Relaxed crystal structures

AgHgSI (P212121), relaxed in r2SCAN+rVV10:
{"group": "P2_12_12_1", "cell": {"a": 7.693, "b": 8.457, "c": 7.088}, "sites": [["Ag", "4a", 0.3284, 0.6038, 0.1066], ["Hg", "4a", 0.2283, 0.0143, 0.2497], ["S", "4a", 0.3601, 0.1551, 0.5009], ["I", "4a", 0.3836, 0.6487, 0.5094]]}

AgHgSBr (P212121), relaxed in r2SCAN+rVV10:
{"group": "P2_12_12_1", "cell": {"a": 7.508, "b": 8.033, "c": 6.893}, "sites": [["Ag", "4a", 0.3194, 0.5775, 0.1112], ["Hg", "4a", 0.2296, 0.0152, 0.2523], ["S", "4a", 0.3732, 0.1631, 0.5037], ["Br", "4a", 0.3959, 0.6603, 0.5003]]}

HgAuSBr (Pnma), relaxed in r2SCAN+rVV10:
{"group": "Pnma", "cell": {"a": 8.174, "b": 6.639, "c": 8.434}, "sites": [["Hg", "4c", 0.1463, 0.25, 0.4674], ["Au", "4a", 0, 0, 0], ["S", "4c", 0.4004, 0.25, 0.3366], ["Br", "4c", 0.3905, 0.25, 0.8782]]}

AgHgSI (P212121), relaxed in r2SCAN+rVV10:
{"group": "P2_12_12_1", "cell": {"a": 7.077, "b": 15.181, "c": 4.292}, "sites": [["Ag", "4a", 0.3752, 0.0366, 0.2502], ["Hg", "4a", 0.2097, 0.2534, 0.0084], ["S", "4a", 0.461, 0.1996, 0.3189], ["I", "4a", 0.9651, 0.0613, 0.2529]]}

AgHgSI (Pmc21), relaxed in r2SCAN+rVV10:
{"group": "Pmc2_1", "cell": {"a": 4.599, "b": 7.229, "c": 7.03}, "sites": [["Ag", "2b", 0.5, 0.3473, 0.36], ["Hg", "2a", 0, 0.0229, 0.0111], ["S", "2a", 0, 0.2213, 0.2815], ["I", "2b", 0.5, 0.271, 0.7772]]}

HgAuSBr (Pbcm), relaxed in r2SCAN+rVV10:
{"group": "Pbcm", "cell": {"a": 10.209, "b": 6.672, "c": 6.658}, "sites": [["Au", "4c", 0.1207, 0.25, 0], ["Hg", "4d", 0.3584, 1.0202, 0.25], ["S", "4d", 0.127, 0.0094, 0.25], ["Br", "4d", 0.6039, 1.0403, 0.25]]}

HgAuSI (Pbcm), relaxed in r2SCAN+rVV10:
{"group": "Pbcm", "cell": {"a": 8.792, "b": 7.772, "c": 7.158}, "sites": [["Au", "4c", 0.0826, 0.25, 0], ["Hg", "4d", 0.352, 0.0594, 0.25], ["S", "4d", 0.0833, 0.0623, 0.25], ["I", "4d", 0.6508, 0.084, 0.25]]}

HgAuSI (Pccm), relaxed in r2SCAN+rVV10:
{"group": "Pccm", "cell": {"a": 10.781, "b": 7.005, "c": 6.942}, "sites": [["Au", "4i", 0.1361, 0, 0.25], ["Hg", "4q", 0.3607, 0.2549, 0], ["S", "4q", 0.1409, 0.2203, 0], ["I", "4q", 0.6105, 0.2562, 0]]}

AgHgSBr (P31), relaxed in r2SCAN+rVV10:
{"group": "P3_1", "cell": {"a": 6.576, "c": 8.188}, "sites": [["Ag", "3a", 0.3248, 0.7745, 0.223], ["Hg", "3a", 0.1894, 0.1855, 0.1549], ["S", "3a", 0.351, 0.0176, -0.0266], ["Br", "3a", 0.3451, 0.0184, 0.5022]]}

AgHgSI (Pna21), relaxed in r2SCAN+rVV10:
{"group": "Pna2_1", "cell": {"a": 7.73, "b": 8.45, "c": 7.095}, "sites": [["Ag", "4a", 0.0823, 0.5999, 0.36], ["Hg", "4a", 0.0096, 0.016, 0.4958], ["S", "4a", 0.1071, 0.1565, 0.7643], ["I", "4a", 0.1333, 0.6493, 0.7653]]}

AgHgSBr (Pmc21), relaxed in r2SCAN:
{"group": "Pmc2_1", "cell": {"a": 4.646, "b": 6.887, "c": 6.858}, "sites": [["Ag", "2b", 0.5, 0.3697, 0.36], ["Hg", "2a", 0, 0.0144, 0.0343], ["S", "2a", 0, 0.2391, 0.2972], ["Br", "2b", 0.5, 0.2483, 0.7814]]}

AgHgSBr (Pmc21), relaxed in r2SCAN+rVV10:
{"group": "Pmc2_1", "cell": {"a": 4.651, "b": 6.739, "c": 6.73}, "sites": [["Ag", "2b", 0.5, 0.3728, 0.36], ["Hg", "2a", 0, 0.0142, 0.0329], ["S", "2a", 0, 0.25, 0.2959], ["Br", "2b", 0.5, 0.2371, 0.7838]]}

AgHgSBr (P2/m), relaxed in r2SCAN:
{"group": "P2/m", "cell": {"a": 6.806, "b": 4.584, "c": 6.924, "beta": 102.46}, "sites": [["Ag", "2m", 0.3947, 0, 0.2809], ["Hg", "1b", 0, 0.5, 0], ["Hg", "1f", 0, 0.5, 0.5], ["S", "2n", 0.2495, 0.5, 0.3018], ["Br", "2m", 0.2386, 0, 0.798]]}
